Relaxed point defects in Sr8Sb5I (I-4)

Each is one defect in a periodic cell, named by the atoms that it adds and removes. Nearby atoms may have rearranged, and its site needn't be the most stable one. Unless it was free, the lattice is the bulk crystal's, which may come from another functional.

One Sr vacancy (I5Sb25Sr39, net moment 0.6 μB), relaxed in r2SCAN+rVV10:
69
Lattice="0 0 -9.9774 -4.997 14.9909 14.9661 14.9909 4.997 -14.9661" pbc="T T T"
Sr 13.153 9.203 -19.278
Sr 13.301 5.735 -17.941
I 9.948 5.016 -17.45
Sb 12.485 8.681 -16.103
Sr 8.127 4.246 -14.347
Sr 11.829 5.76 -14.267
Sb 8.636 7.504 -13.798
Sb 11.309 12.49 -13.781
Sr 11.67 9.261 -12.951
Sr 8.331 10.751 -12.994
Sr 4.244 3.256 -12.084
Sr 5.709 6.616 -11.962
Sb 7.518 3.679 -11.196
Sb 12.347 6.402 -11.092
Sr 9.165 6.863 -10.632
Sr 10.752 13.167 -10.629
Sr 9.225 16.822 -10.597
Sb 9.979 10.027 -9.959
Sr 6.837 10.759 -9.305
Sb 3.833 2.495 -8.965
Sb 6.288 7.494 -8.811
Sr 6.652 4.219 -8.041
Sr 3.312 5.689 -8.029
Sr 6.691 14.293 -8.014
I 9.999 15.037 -7.475
Sr 9.257 8.347 -6.956
Sr 10.737 11.694 -6.963
Sr 9.542 19.016 -6.817
Sb 2.504 8.66 -6.159
Sb 7.503 11.324 -6.161
Sr 3.87 1.801 -5.823
Sr 5.729 8.113 -5.661
Sr 4.265 11.846 -5.66
Sr 5.839 18.177 -5.725
Sb 4.945 4.939 -5.046
Sb 5.015 15.013 -5.013
Sr 1.797 5.695 -4.336
Sr 8.171 14.274 -4.343
Sb 8.716 17.522 -3.858
Sb -1.314 7.479 -3.802
Sb 1.355 12.462 -3.813
Sb 1.21 2.457 -3.707
Sr 1.677 9.22 -3.012
I 5.004 9.982 -2.492
Sr 4.276 13.335 -1.994
Sr 5.708 16.697 -2.023
Sb 2.492 6.285 -1.193
Sb 7.497 13.687 -1.194
Sb 2.428 16.31 -1.188
Sr -0.741 6.781 -0.652
Sr 0.842 13.142 -0.646
Sr 0.747 3.036 -0.378
Sb 9.96 19.908 -0.078
Sb 0.035 9.946 0.008
Sr 3.175 9.226 0.673
Sr -3.131 10.734 0.666
Sb 6.283 17.515 1.112
Sb 3.721 12.486 1.169
Sr 3.331 15.747 1.944
I 0.013 4.974 2.547
I 0.038 14.933 2.503
Sr -0.725 8.279 3.013
Sr 0.738 11.636 3.025
Sb -2.489 11.286 3.828
Sr 1.844 15.722 5.62
Sr -1.884 14.268 5.703
Sr -1.646 10.719 6.976
Sb -2.321 13.545 8.877
Sr -3.315 14.228 11.991
